Relaxed structures from a DFT study of a free-standing (111) film of 5 cation layers cut from polar orthorhombic (Pca21) HfO2; polar axis c, at +3% biaxial strain, with 1 × (OH⁻ added on the positive face and H⁺ added on the negative face) per 48 Å² cell

They can include metastable forms, forms that only their symmetry keeps from distorting, and reference structures, such as a clean host or a free molecule. Many lattices were held, and may come from another functional. Learned potentials proposed many of the starting structures, and made any amorphous part.

A film (2 H, 20 Hf and 41 O atoms), relaxed in r2SCAN+rVV10:
63
Lattice="7.3217 0 0 3.6438 6.5086 0 0 0 29.7" pbc="T T F"
H 6.332 5.436 6.981
O 6.617 4.675 7.491
O 1.008 0.162 8.323
O 9.07 5.991 8.394
O 3.71 2.343 8.456
Hf 3.553 5.235 9.15
Hf 5.322 1.399 9.245
Hf 1.909 1.691 9.214
O 7.114 2.544 9.187
Hf 7.407 4.694 9.278
O 3.5 0.212 9.943
O 9.315 3.801 9.927
O 5.289 4.59 10.094
O 6.645 0.082 10.496
O 1.698 1.462 11.226
O 4.807 2.059 11.163
O 7.448 4.653 11.551
Hf 3.607 0.443 11.99
Hf 5.525 3.791 11.982
Hf 9.104 3.445 12.109
O 3.504 4.574 12.239
Hf 7.432 0.255 12.32
O 7.214 2.3 12.786
O 5.624 5.897 12.875
O 5.361 0.125 12.991
O 3.014 2.062 13.249
O 5.361 3.524 14.089
O 8.507 4.117 14.051
O 0.13 0.205 14.474
Hf 7.25 2.525 14.85
Hf 9.177 5.83 14.907
Hf 5.438 5.461 15.004
O 3.522 0.102 15.097
Hf 3.748 2.291 15.108
O 5.615 1.46 15.737
O 3.538 4.345 15.653
O 1.695 2.149 15.821
O 6.706 4.134 16.12
O 4.857 6.121 16.936
O 9.045 5.596 16.996
O 3.771 2.269 17.314
Hf 1.881 1.348 17.748
Hf 3.581 4.567 17.705
Hf 5.425 1.056 17.917
O 7.187 2.148 17.946
Hf 7.419 4.37 17.982
O 7.186 6.387 18.521
O 9.26 3.517 18.586
O 5.371 4.126 18.67
O 10.397 6.18 19.018
O 1.763 1.189 19.806
O 4.802 1.701 19.816
O 7.453 4.38 20.207
Hf 3.576 0.054 20.645
Hf 1.69 3.009 20.647
Hf 5.492 3.514 20.576
O 3.461 4.026 20.907
Hf 10.866 6.495 20.901
O 7.12 2.088 21.306
O 5.429 5.563 21.307
O 8.991 6.213 21.562
O 2.805 1.608 21.982
H 3.329 1.929 22.719

A film (2 H, 20 Hf and 41 O atoms), relaxed in r2SCAN+rVV10:
63
Lattice="7.3217 0 0 3.6438 6.5086 0 0 0 29.6" pbc="T T F"
H 8.932 3.884 7.003
O 8.329 3.424 7.596
O 0.998 0.174 8.207
O 9.052 5.961 8.25
O 3.666 2.388 8.369
Hf 1.748 1.861 8.944
Hf 3.544 5.267 9.083
Hf 5.218 1.381 9.182
O 6.938 2.574 9.326
Hf 7.527 4.636 9.275
O 3.591 0.137 9.844
O 5.315 4.612 9.916
O 9.347 3.873 9.97
O 6.598 0.086 10.397
O 1.693 1.466 11.029
O 4.716 2.076 11.08
O 7.442 4.623 11.428
Hf 5.512 3.784 11.839
Hf 3.581 0.435 11.863
Hf 9.123 3.403 12.028
O 3.526 4.575 12.137
Hf 7.439 0.263 12.197
O 7.218 2.289 12.67
O 5.623 5.889 12.747
O 5.347 0.123 12.867
O 2.97 2.035 13.151
O 8.491 4.114 13.942
O 5.358 3.504 13.951
O 0.127 0.2 14.35
Hf 7.24 2.514 14.733
Hf 9.168 5.829 14.778
Hf 5.428 5.443 14.878
O 3.51 0.09 14.985
Hf 3.741 2.277 14.996
O 3.537 4.332 15.526
O 5.607 1.447 15.618
O 1.686 2.146 15.708
O 6.682 4.118 16.002
O 4.844 6.11 16.811
O 9.037 5.579 16.87
O 3.764 2.256 17.192
Hf 1.872 1.332 17.625
Hf 3.572 4.553 17.581
Hf 5.418 1.04 17.796
O 7.177 2.134 17.826
Hf 7.41 4.357 17.859
O 7.177 6.374 18.398
O 9.251 3.503 18.464
O 5.361 4.115 18.548
O 10.387 6.166 18.894
O 1.752 1.174 19.684
O 4.793 1.687 19.693
O 7.444 4.366 20.083
Hf 3.567 0.04 20.522
Hf 1.681 2.995 20.523
Hf 5.483 3.501 20.453
O 3.452 4.012 20.78
Hf 10.858 6.481 20.778
O 7.111 2.074 21.184
O 5.42 5.549 21.187
O 8.982 6.199 21.438
O 2.796 1.596 21.858
H 3.32 1.916 22.597

A film (2 H, 20 Hf and 41 O atoms), relaxed in r2SCAN+rVV10:
63
Lattice="7.3217 0 0 3.6438 6.5086 0 0 0 29.7" pbc="T T F"
H 7.998 3.124 6.992
O 8.536 3.422 7.731
O 1.002 0.204 8.29
O 9.034 5.991 8.393
O 3.732 2.397 8.501
Hf 1.841 1.839 9.082
Hf 3.547 5.267 9.132
Hf 5.25 1.382 9.323
O 6.916 2.609 9.424
Hf 7.551 4.645 9.402
O 3.549 0.158 9.956
O 5.293 4.638 10.04
O 9.363 3.865 10.068
O 6.63 0.067 10.497
O 1.695 1.48 11.158
O 4.72 2.074 11.216
O 7.455 4.634 11.53
Hf 5.509 3.793 11.947
Hf 3.578 0.44 11.985
Hf 9.129 3.409 12.149
Hf 7.44 0.261 12.306
O 3.523 4.572 12.274
O 7.216 2.292 12.779
O 5.625 5.886 12.859
O 5.351 0.119 12.976
O 2.964 2.034 13.273
O 5.359 3.505 14.064
O 8.485 4.116 14.055
O 0.13 0.204 14.462
Hf 7.239 2.514 14.842
Hf 9.172 5.831 14.891
Hf 5.429 5.443 14.992
O 3.512 0.09 15.095
Hf 3.743 2.279 15.114
O 3.536 4.335 15.639
O 5.608 1.447 15.732
O 1.685 2.15 15.824
O 6.68 4.117 16.116
O 4.844 6.111 16.925
O 9.036 5.58 16.983
O 3.765 2.258 17.306
Hf 1.871 1.335 17.739
Hf 3.571 4.556 17.694
Hf 5.417 1.041 17.911
O 7.176 2.135 17.943
Hf 7.409 4.357 17.971
O 7.176 6.375 18.511
O 9.252 3.505 18.579
O 5.359 4.117 18.663
O 10.386 6.166 19.009
O 1.752 1.176 19.798
O 4.79 1.688 19.807
O 7.443 4.367 20.196
Hf 3.565 0.041 20.635
Hf 1.68 2.996 20.638
Hf 5.482 3.501 20.567
O 3.451 4.012 20.901
Hf 10.857 6.482 20.892
O 7.109 2.075 21.296
O 5.419 5.55 21.299
O 8.981 6.2 21.551
O 2.794 1.595 21.973
H 3.319 1.918 22.708
